Relaxed surfaces of InScTe3 (C2/m)

Miller indices refer to the conventional cell with roughly a = 18.6 Å, b = 4.3 Å, c = 8.8 Å, beta = 103.8°. A slab's termination, or an adsorbate's site, needn't be the most stable one. Unless it was free, the lattice is the bulk crystal's, which may come from another functional.

A (40-1) slab (6 In, 6 Sc and 18 Te atoms), relaxed in r2SCAN with the first 10 atoms held:
30
Lattice="4.3679 0 0 2.184 17.5263 0 0 0 27.0749" pbc="T T F"
Te 2.184 2.127 11.857
Te 2.184 12.606 12.343
Sc 4.368 0.324 12.811
Te 4.368 5.324 12.992
In 4.368 8.065 13.393
In 4.368 13.673 13.682
Te 4.368 16.415 14.083
Sc 2.184 3.889 14.264
Te 2.184 9.133 14.732
Te 4.368 2.085 15.218
Te 2.184 9.37 7.432
Te 4.368 2.363 7.767
Te 4.368 12.657 8.537
Sc 4.368 7.798 8.63
In 2.184 3.293 9.14
Te 2.184 6.094 9.403
Sc 2.184 11.05 9.684
In 4.368 14.881 10.133
Te 2.184 16.624 10.092
Te 4.368 9.475 10.94
Te 4.368 12.264 16.135
In 4.368 6.858 16.942
Te 2.184 5.115 16.983
Sc 2.184 10.689 17.391
Te 2.184 15.645 17.672
In 4.368 0.92 17.935
Sc 4.368 13.941 18.445
Te 4.368 9.082 18.538
Te 2.184 1.85 19.308
Te 2.184 12.369 19.643
